Relaxed point defects in BN (P63mc)

Each is one defect in a periodic cell, named by the atoms that it adds and removes. Nearby atoms may have rearranged, and its site needn't be the most stable one. Unless it was free, the lattice is the bulk crystal's, which may come from another functional.

C in place of one N atom (B72CN71, charge +1), loosely relaxed in r2SCAN+rVV10:
144
Lattice="7.6423 4.4123 0 0 8.8246 0 0 0 12.5341" pbc="T T T"
B 3.822 2.209 0.002
B 2.548 4.415 0.002
B 5.09 4.411 0
B 1.271 6.615 0.002
B 3.815 6.621 0.002
B 2.547 8.824 0.002
B 5.089 8.827 0.002
B 7.64 8.827 0.002
B 6.365 11.027 0.002
N 1.264 2.203 1.607
N 3.816 2.205 1.577
N 2.543 4.412 1.577
N 5.089 4.411 1.577
N 7.638 4.419 1.6
N 1.271 6.622 1.577
N 3.82 6.617 1.576
N 6.37 6.615 1.599
N 2.547 8.824 1.579
N 5.095 8.824 1.577
N 7.64 8.828 1.579
N 6.365 11.033 1.576
B 7.634 5.881 1.88
B 1.271 3.696 2.108
B 3.813 3.673 2.104
B 6.35 3.666 2.104
B 2.546 5.884 2.102
B 5.076 5.873 2.105
B 1.288 8.082 2.108
B 3.825 8.086 2.105
B 6.368 8.108 2.108
B 2.561 10.285 2.109
B 5.093 10.295 2.102
B 7.641 10.302 2.105
N 1.282 3.7 3.664
N 3.817 3.675 3.663
N 0 5.888 3.664
N 2.547 5.883 3.662
N 5.073 5.878 3.661
N 1.288 8.073 3.664
N 3.825 8.087 3.664
N 6.362 8.111 3.663
N 2.571 10.292 3.665
N 5.095 10.296 3.662
N 6.353 12.484 3.661
C 0.004 1.473 3.868
B 6.323 5.12 4.146
B 2.548 2.941 4.186
B 0.003 2.99 4.159
B 3.809 5.144 4.182
B 1.278 5.16 4.183
B 2.556 7.346 4.183
B 0.002 7.354 4.184
B 5.096 7.354 4.185
B 1.316 9.537 4.163
B 3.834 9.557 4.184
B 6.367 9.571 4.183
B 5.086 11.756 4.182
N 2.547 2.94 5.745
N 5.093 2.941 5.744
N 3.821 5.144 5.744
N 1.275 5.152 5.746
N 0.002 7.357 5.745
N 2.554 7.352 5.746
N 5.1 7.352 5.744
N 3.827 9.557 5.746
N 6.372 9.564 5.745
N 0.003 2.944 5.767
N 6.375 5.15 5.761
N 1.28 9.558 5.769
B 1.281 2.208 6.275
B 0.003 4.429 6.271
B 2.547 4.412 6.271
B 5.081 4.402 6.267
B 1.279 6.62 6.27
B 3.826 6.615 6.27
B 6.369 6.622 6.272
B 0.005 8.82 6.272
B 2.565 8.816 6.272
B 5.101 8.825 6.27
B 3.822 11.027 6.271
B 6.37 11.033 6.27
N 1.277 2.206 7.849
N 0.003 4.415 7.846
N 2.55 4.412 7.845
N 5.096 4.411 7.844
N 1.276 6.619 7.845
N 3.824 6.617 7.844
N 6.371 6.618 7.847
N 0.002 8.824 7.847
N 2.553 8.823 7.847
N 5.098 8.824 7.845
N 3.824 11.03 7.845
N 6.371 11.03 7.845
B 0.002 2.945 8.362
B 2.552 2.943 8.366
B 1.277 5.149 8.367
B 3.82 5.149 8.366
B 6.368 5.146 8.361
B 0.001 7.35 8.366
B 2.549 7.351 8.368
B 5.094 7.355 8.365
B 1.278 9.558 8.363
B 3.825 9.561 8.368
B 6.368 9.561 8.367
B 5.097 11.763 8.366
N 1.274 0.735 9.926
N 0 2.942 9.927
N 2.547 2.941 9.929
N 5.096 2.942 9.93
N 1.273 5.147 9.931
N 3.823 5.148 9.93
N 6.369 5.148 9.926
N 0 7.354 9.929
N 2.548 7.354 9.931
N 5.095 7.354 9.929
N 3.821 9.56 9.931
N 6.37 9.559 9.931
B -0.001 1.471 10.427
B 2.548 1.472 10.441
B 1.274 3.677 10.441
B 3.821 3.678 10.448
B 2.546 5.883 10.448
B 5.093 5.884 10.441
B 1.273 8.088 10.441
B 3.82 8.09 10.448
B 6.366 8.09 10.442
B 5.094 10.295 10.447
B 7.641 10.294 10.448
B 6.368 12.5 10.441
N 2.544 1.472 12.015
N 1.272 3.675 12.015
N 3.82 3.678 12.011
N 6.368 3.677 12.014
N 2.545 5.883 12.01
N 5.094 5.885 12.014
N 7.64 5.883 12.006
N 1.27 8.09 12.014
N 3.818 8.091 12.012
N 6.366 8.088 12.015
N 5.093 10.296 12.01
N 7.64 10.294 12.012
B 1.277 2.21 12.497
B 6.359 6.623 12.498
B 7.64 13.229 12.497

C in place of one N atom (B72CN71, charge -1), loosely relaxed in r2SCAN+rVV10:
144
Lattice="7.6423 4.4123 0 0 8.8246 0 0 0 12.5341" pbc="T T T"
B 1.275 2.209 0.001
B 3.82 2.207 0
B 2.547 4.413 0.001
B 5.094 4.413 0.001
B 1.272 6.619 0
B 3.82 6.618 -0.001
B 2.545 8.825 0.002
B 5.094 8.825 0
B 7.64 8.824 0
B 6.367 11.032 0.001
B 7.64 13.232 0
N 1.281 2.211 1.554
N 3.821 2.209 1.569
N 2.546 4.413 1.569
N 5.095 4.414 1.57
N 1.272 6.616 1.569
N 3.818 6.618 1.568
N 6.359 6.625 1.55
N -0.001 8.814 1.552
N 2.546 8.824 1.571
N 5.091 8.828 1.569
N 7.64 8.824 1.569
N 6.366 11.03 1.569
B 2.542 1.474 2.098
B 1.272 3.67 2.098
B 3.823 3.68 2.094
B 6.375 3.681 2.099
B 2.547 5.883 2.093
B 5.102 5.887 2.098
B 7.641 5.883 2.109
B 1.268 8.092 2.098
B 3.82 8.089 2.094
B 6.367 8.082 2.098
B 5.094 10.297 2.094
B 7.64 10.293 2.094
C 0.001 1.471 3.656
N 1.282 3.692 3.655
N 3.819 3.677 3.653
N 0 5.885 3.653
N 2.543 5.88 3.653
N 5.074 5.88 3.654
N 1.287 8.071 3.654
N 3.821 8.09 3.653
N 6.358 8.107 3.654
N 2.567 10.294 3.654
N 5.095 10.297 3.654
N 6.357 12.484 3.655
B 1.264 0.74 4.17
B 2.543 2.937 4.17
B 1.274 5.144 4.171
B 3.819 5.15 4.17
B 6.38 5.153 4.169
B 2.549 7.349 4.17
B 5.1 7.348 4.167
B 7.641 7.341 4.17
B 0.001 7.361 4.168
B 3.823 9.562 4.17
B 6.368 9.559 4.17
B 5.095 11.765 4.17
N 2.547 2.941 5.74
N 5.094 2.941 5.74
N 3.818 5.144 5.74
N 1.271 5.15 5.741
N 0.001 7.354 5.738
N 2.549 7.353 5.74
N 5.094 7.354 5.737
N 3.825 9.56 5.74
N 6.367 9.564 5.74
N 0 2.952 5.756
N 6.358 5.14 5.754
N 1.286 9.553 5.755
B 0.002 0.006 6.258
B 1.27 2.202 6.258
B 3.822 2.206 6.26
B 2.544 4.411 6.261
B 5.098 4.414 6.265
B 1.275 6.62 6.26
B 3.823 6.615 6.258
B 6.373 6.614 6.256
B 2.549 8.825 6.265
B 5.098 8.823 6.26
B 7.641 8.82 6.264
B 6.37 11.033 6.26
N 1.275 2.205 7.844
N 0.001 4.414 7.845
N 2.546 4.411 7.842
N 5.093 4.41 7.846
N 1.275 6.62 7.841
N 3.823 6.617 7.84
N 6.37 6.617 7.843
N 0.003 8.823 7.843
N 2.551 8.823 7.845
N 5.096 8.824 7.842
N 3.822 11.03 7.841
N 6.369 11.032 7.842
B 1.274 0.735 8.366
B 0 2.941 8.363
B 2.545 2.939 8.362
B 5.093 2.942 8.363
B 1.272 5.149 8.362
B 3.82 5.146 8.361
B 6.37 5.147 8.362
B 0 7.356 8.363
B 2.549 7.353 8.361
B 5.097 7.352 8.36
B 3.821 9.559 8.363
B 6.37 9.561 8.361
N 0 2.942 9.926
N 2.547 2.943 9.925
N 1.276 5.148 9.924
N 3.818 5.145 9.924
N 6.368 5.149 9.925
N 0 7.351 9.926
N 2.549 7.354 9.923
N 5.096 7.354 9.923
N 1.277 9.559 9.929
N 3.822 9.557 9.925
N 6.368 9.563 9.923
N 5.095 11.763 9.926
B 0 1.471 10.448
B 2.549 1.472 10.448
B 1.271 3.678 10.448
B 3.82 3.675 10.446
B 6.367 3.678 10.444
B 0 5.882 10.446
B 2.547 5.885 10.447
B 5.091 5.882 10.443
B 1.274 8.088 10.446
B 3.822 8.088 10.448
B 6.368 8.092 10.445
B 5.093 10.294 10.447
N 0 1.47 12.003
N 1.274 3.68 12.004
N 3.82 3.677 12.005
N 6.365 3.675 12.001
N 2.547 5.883 12.005
N 5.092 5.881 11.999
N 1.275 8.088 12.002
N 3.821 8.089 12.007
N 6.367 8.091 12.001
N 2.549 10.294 12.005
N 5.095 10.295 12.006
N 7.641 10.296 12.006
B 6.364 6.62 12.532

C in place of one N atom (B72CN71, charge +2, atomic moments summing to 0.8 μB), loosely relaxed in r2SCAN+rVV10:
144
Lattice="7.6423 4.4123 0 0 8.8246 0 0 0 12.5341" pbc="T T T"
B 0.003 4.412 -0.001
B 3.821 6.618 0.002
B 2.552 8.823 0
B 5.097 8.825 -0.001
B 3.825 11.03 -0.001
B 6.372 11.028 -0.001
N 1.275 2.203 1.577
N 0 4.408 1.577
N 2.548 4.411 1.573
N 5.093 4.409 1.575
N 1.273 6.614 1.572
N 3.819 6.615 1.577
N 6.359 6.62 1.567
N 0 8.81 1.566
N 2.546 8.824 1.576
N 5.092 8.825 1.574
N 3.824 11.029 1.575
N 6.369 11.03 1.575
B 1.268 3.677 2.095
B 3.815 3.674 2.095
B 6.363 3.678 2.092
B 2.542 5.883 2.097
B 5.087 5.881 2.092
B 7.613 5.874 2.066
B 1.275 8.087 2.101
B 3.817 8.09 2.1
B 6.363 8.096 2.099
B 2.545 10.293 2.099
B 5.093 10.296 2.098
B 7.64 10.297 2.098
C 0.056 1.479 3.658
N 1.282 3.674 3.654
N 3.826 3.677 3.659
N 0.001 5.879 3.66
N 2.554 5.871 3.659
N 5.091 5.887 3.659
N 1.291 8.069 3.662
N 3.824 8.085 3.661
N 6.365 8.102 3.664
N 2.577 10.297 3.659
N 5.102 10.305 3.659
N 6.384 12.507 3.655
B 2.536 2.934 4.188
B 5.076 2.94 4.193
B 3.802 5.14 4.19
B 6.301 5.136 4.197
B 1.264 5.157 4.192
B 2.545 7.35 4.189
B 0.006 7.357 4.187
B 5.088 7.364 4.191
B 7.609 7.383 4.208
B 1.283 9.547 4.194
B 3.821 9.558 4.19
B 6.361 9.574 4.189
N 2.551 2.941 5.743
N 5.101 2.945 5.742
N 1.275 5.148 5.743
N 3.825 5.148 5.743
N 6.378 5.154 5.74
N 2.551 7.349 5.745
N 0.002 7.356 5.742
N 5.097 7.354 5.745
N 3.828 9.56 5.744
N 6.369 9.562 5.744
N 0 2.95 5.757
N 1.291 9.552 5.762
B 0.005 0.003 6.275
B 1.271 2.207 6.27
B 3.817 2.204 6.275
B 2.541 4.413 6.273
B 5.08 4.409 6.279
B 1.271 6.625 6.277
B 3.819 6.622 6.278
B 6.363 6.627 6.279
B 2.551 8.823 6.281
B 5.093 8.828 6.278
B 7.637 8.841 6.282
B 6.369 11.035 6.277
N 0 0.001 7.845
N 1.276 2.209 7.841
N 3.821 2.206 7.841
N 2.546 4.413 7.84
N 5.094 4.413 7.842
N 1.275 6.621 7.843
N 3.82 6.617 7.844
N 6.367 6.621 7.844
N 2.549 8.825 7.848
N 5.097 8.825 7.844
N 7.642 8.824 7.844
N 6.365 11.033 7.843
B 0.006 2.94 8.371
B 2.554 2.942 8.37
B 1.279 5.149 8.368
B 3.824 5.148 8.371
B 6.374 5.149 8.368
B 0.003 7.352 8.368
B 2.554 7.355 8.372
B 5.096 7.354 8.371
B 1.279 9.562 8.369
B 3.828 9.559 8.371
B 6.373 9.561 8.371
B 5.097 11.765 8.372
N 1.273 0.734 9.927
N 2.545 2.939 9.927
N 5.095 2.942 9.929
N 1.271 5.148 9.924
N 3.82 5.148 9.928
N 6.366 5.146 9.926
N 0.001 7.354 9.925
N 2.546 7.353 9.928
N 5.093 7.354 9.927
N 7.641 7.353 9.929
N 3.822 9.559 9.927
N 6.37 9.559 9.926
B 0.003 1.47 10.443
B 1.278 3.679 10.445
B 3.825 3.678 10.446
B 0.003 5.885 10.449
B 2.549 5.884 10.449
B 5.098 5.885 10.447
B 1.277 8.089 10.45
B 6.371 8.091 10.448
B 2.553 10.293 10.446
B 5.1 10.295 10.448
B 6.375 12.502 10.447
B 3.824 8.089 10.45
N 2.546 1.47 12.01
N 1.271 3.674 12.009
N 3.82 3.675 12.007
N 6.364 3.673 12.01
N 2.547 5.88 12.009
N 5.089 5.881 12.008
N 7.64 5.882 12.007
N 1.273 8.088 12.011
N 3.82 8.088 12.01
N 6.367 8.087 12.009
N 5.093 10.295 12.008
N 7.641 10.293 12.01
B 1.277 2.204 12.524
B 2.551 4.41 12.531
B 5.096 4.412 12.532
B 1.277 6.616 12.531
B 6.366 6.62 12.524
B 0.003 8.82 12.522

C in place of one N atom (B150CN149, atomic moments summing to 0.8 μB), loosely relaxed in r2SCAN+rVV10:
300
Lattice="0 0 12.5341 12.7372 0 0 6.3686 11.0308 0" pbc="T T T"
B 2.556 0.004 0.001
B 10.181 0.002 0
B 1.299 2.19 0.013
B 11.44 2.188 0.017
B 10.184 4.411 -0.001
B 8.913 6.617 0
B 5.091 8.817 0.001
B 7.644 8.817 0.002
B 6.367 10.98 0.028
N 2.551 0 1.575
N 5.097 0.001 1.573
N 7.641 0 1.573
N 10.188 0 1.576
N 1.286 2.208 1.59
N 3.826 2.208 1.575
N 6.368 2.208 1.573
N 8.912 2.207 1.575
N 11.451 2.208 1.591
N 2.55 4.414 1.573
N 5.095 4.414 1.573
N 7.641 4.415 1.573
N 10.188 4.413 1.573
N 12.738 4.409 1.574
N 6.368 6.621 1.572
N 8.916 6.62 1.572
N 11.464 6.618 1.572
N 14.01 6.618 1.572
N 16.558 6.62 1.572
N 7.644 8.825 1.571
N 10.191 8.824 1.573
N 12.738 8.824 1.572
N 15.283 8.825 1.572
N 17.83 8.825 1.572
N 6.369 11.023 1.579
B 2.552 1.474 2.103
B 5.096 1.472 2.098
B 7.641 1.472 2.097
B 10.186 1.474 2.104
B 12.737 1.482 2.099
B 3.822 3.677 2.097
B 6.368 3.678 2.097
B 8.914 3.677 2.096
B 11.461 3.676 2.1
B 14.014 3.676 2.099
B 5.094 5.884 2.097
B 7.642 5.884 2.097
B 10.19 5.883 2.096
B 12.737 5.88 2.096
B 15.284 5.883 2.096
B 6.369 8.091 2.098
B 8.919 8.089 2.097
B 11.465 8.088 2.096
B 14.01 8.088 2.096
B 16.555 8.09 2.097
B 7.65 10.297 2.101
B 10.193 10.296 2.098
B 12.738 10.296 2.096
B 15.282 10.296 2.098
B 17.826 10.297 2.101
N 2.552 1.47 3.663
N 5.096 1.471 3.659
N 7.641 1.471 3.659
N 10.186 1.47 3.663
N 12.738 1.471 3.66
N 3.822 3.678 3.658
N 6.368 3.678 3.658
N 8.915 3.678 3.658
N 11.463 3.68 3.661
N 14.012 3.678 3.661
N 5.095 5.884 3.658
N 7.642 5.884 3.658
N 10.19 5.884 3.657
N 12.737 5.882 3.658
N 15.285 5.883 3.658
N 6.369 8.091 3.657
N 8.917 8.09 3.657
N 11.464 8.089 3.657
N 14.011 8.089 3.658
N 16.559 8.09 3.658
N 7.645 10.296 3.658
N 10.192 10.295 3.658
N 12.738 10.295 3.658
N 15.284 10.295 3.659
N 17.831 10.296 3.659
B 1.276 0.737 4.18
B 3.824 0.735 4.18
B 6.369 0.735 4.179
B 8.914 0.735 4.181
B 11.462 0.737 4.179
B 2.549 2.941 4.18
B 5.095 2.941 4.179
B 7.642 2.942 4.179
B 10.189 2.942 4.18
B 12.737 2.943 4.18
B 3.821 5.148 4.179
B 6.369 5.148 4.179
B 8.916 5.148 4.179
B 11.463 5.148 4.179
B 14.011 5.148 4.179
B 5.095 7.354 4.179
B 7.643 7.354 4.179
B 10.191 7.353 4.178
B 12.738 7.352 4.178
B 15.285 7.353 4.178
B 6.369 9.561 4.178
B 8.919 9.559 4.179
B 11.465 9.559 4.179
B 14.011 9.559 4.179
B 16.557 9.56 4.179
N 1.276 0.735 5.739
N 3.823 0.734 5.74
N 6.369 0.734 5.741
N 8.915 0.735 5.741
N 11.464 0.735 5.739
N 2.549 2.941 5.741
N 5.095 2.941 5.741
N 7.642 2.941 5.741
N 10.19 2.942 5.74
N 12.738 2.942 5.74
N 3.822 5.148 5.741
N 6.369 5.148 5.741
N 8.916 5.148 5.741
N 11.463 5.148 5.74
N 14.012 5.148 5.74
N 5.096 7.355 5.74
N 7.643 7.355 5.74
N 10.19 7.354 5.74
N 12.738 7.353 5.74
N 15.285 7.354 5.74
N 6.37 9.561 5.739
N 8.917 9.56 5.739
N 11.465 9.559 5.74
N 14.011 9.559 5.741
N 16.559 9.56 5.74
B 0 0.001 6.264
B 2.55 -0.001 6.263
B 5.096 -0.001 6.265
B 7.642 -0.001 6.265
B 10.189 0 6.263
B 1.274 2.206 6.265
B 3.822 2.205 6.266
B 6.369 2.205 6.266
B 8.916 2.206 6.266
B 11.464 2.206 6.265
B 2.548 4.412 6.266
B 5.095 4.412 6.266
B 7.643 4.412 6.266
B 10.19 4.412 6.266
B 12.738 4.413 6.263
B 3.822 6.618 6.266
B 6.369 6.619 6.265
B 8.917 6.618 6.265
B 11.464 6.618 6.265
B 14.012 6.618 6.265
B 5.096 8.825 6.265
B 7.643 8.825 6.265
B 10.191 8.824 6.265
B 12.738 8.823 6.265
B 15.285 8.824 6.265
N 1.276 2.207 7.836
N 3.823 2.205 7.841
N 6.369 2.205 7.841
N 8.916 2.205 7.841
N 11.462 2.207 7.836
N 2.549 4.412 7.841
N 5.096 4.412 7.841
N 7.642 4.412 7.841
N 10.19 4.412 7.841
N 12.738 4.416 7.835
N 3.822 6.618 7.841
N 6.37 6.618 7.84
N 8.917 6.618 7.841
N 11.464 6.619 7.84
N 14.012 6.619 7.84
N 5.096 8.824 7.84
N 7.644 8.824 7.839
N 10.191 8.823 7.839
N 12.738 8.823 7.84
N 15.285 8.824 7.84
N 6.37 11.029 7.836
N 8.921 11.028 7.833
N 11.466 11.029 7.84
N 14.011 11.029 7.84
N 16.555 11.029 7.834
B 1.28 0.733 8.357
B 3.823 0.734 8.362
B 6.37 0.734 8.363
B 8.916 0.734 8.362
B 11.46 0.734 8.358
B 2.548 2.941 8.364
B 5.096 2.941 8.364
B 7.643 2.941 8.363
B 10.191 2.941 8.364
B 12.738 2.944 8.357
B 3.822 5.147 8.363
B 6.369 5.148 8.363
B 8.916 5.147 8.363
B 11.464 5.148 8.362
B 14.011 5.148 8.362
B 5.096 7.354 8.362
B 7.643 7.354 8.362
B 10.191 7.353 8.363
B 12.738 7.353 8.363
B 15.286 7.354 8.362
B 6.37 9.562 8.361
B 8.918 9.56 8.361
B 11.465 9.559 8.363
B 14.012 9.559 8.363
B 16.559 9.561 8.361
N 1.286 0.73 9.903
N 3.826 0.733 9.923
N 6.369 0.734 9.924
N 8.913 0.734 9.923
N 11.454 0.731 9.906
N 2.549 2.94 9.926
N 5.096 2.941 9.925
N 7.642 2.941 9.925
N 10.189 2.941 9.925
N 12.738 2.956 9.908
N 3.822 5.148 9.925
N 6.369 5.148 9.925
N 8.916 5.148 9.925
N 11.463 5.15 9.924
N 14.012 5.151 9.923
N 5.096 7.355 9.925
N 7.643 7.354 9.925
N 10.19 7.354 9.925
N 12.738 7.354 9.925
N 15.285 7.354 9.924
N 6.37 9.562 9.924
N 8.918 9.559 9.924
N 11.465 9.558 9.925
N 14.011 9.559 9.925
N 16.558 9.559 9.924
B 2.549 1.468 10.444
B 5.097 1.47 10.445
B 7.642 1.47 10.445
B 10.19 1.469 10.445
B 12.74 1.461 10.43
B 3.822 3.676 10.445
B 6.369 3.677 10.445
B 8.916 3.676 10.444
B 11.466 3.674 10.445
B 14.01 3.676 10.446
B 5.096 5.884 10.443
B 7.642 5.883 10.444
B 10.19 5.883 10.444
B 12.738 5.882 10.445
B 15.286 5.884 10.444
B 6.369 8.092 10.442
B 8.917 8.09 10.443
B 11.464 8.088 10.445
B 14.012 8.089 10.445
B 16.559 8.09 10.443
B 7.644 10.302 10.437
B 10.192 10.295 10.444
B 12.738 10.295 10.445
B 15.285 10.296 10.444
B 17.832 10.3 10.439
N 2.575 1.47 12.009
N 5.102 1.471 12.007
N 7.635 1.471 12.007
N 10.164 1.471 12.011
C 12.736 1.526 11.981
N 3.823 3.678 12.007
N 6.368 3.678 12.007
N 8.911 3.679 12.007
N 11.459 3.687 12.005
N 14.016 3.691 12.005
N 5.095 5.885 12.006
N 7.641 5.886 12.007
N 10.188 5.886 12.006
N 12.737 5.885 12.007
N 15.286 5.887 12.006
N 6.368 8.094 12.007
N 8.917 8.091 12.006
N 11.464 8.088 12.007
N 14.01 8.089 12.007
N 16.557 8.091 12.006
N 7.647 10.303 12.004
N 10.194 10.293 12.007
N 12.738 10.294 12.007
N 15.281 10.293 12.007
N 17.829 10.301 12.007
B 5.098 0.001 12.532
B 7.64 0.001 12.532
B 3.831 2.205 12.532
B 6.368 2.207 12.532
B 8.905 2.205 12.532
B 2.551 4.413 12.532
B 5.095 4.413 12.532
B 7.639 4.413 12.532
B 12.738 4.407 12.532
B 3.822 6.619 12.532
B 6.367 6.618 12.532
B 11.463 6.617 12.532
B 14.011 6.618 12.532
B 10.192 8.825 12.532
B 12.737 8.825 12.532
B 15.282 8.825 12.532
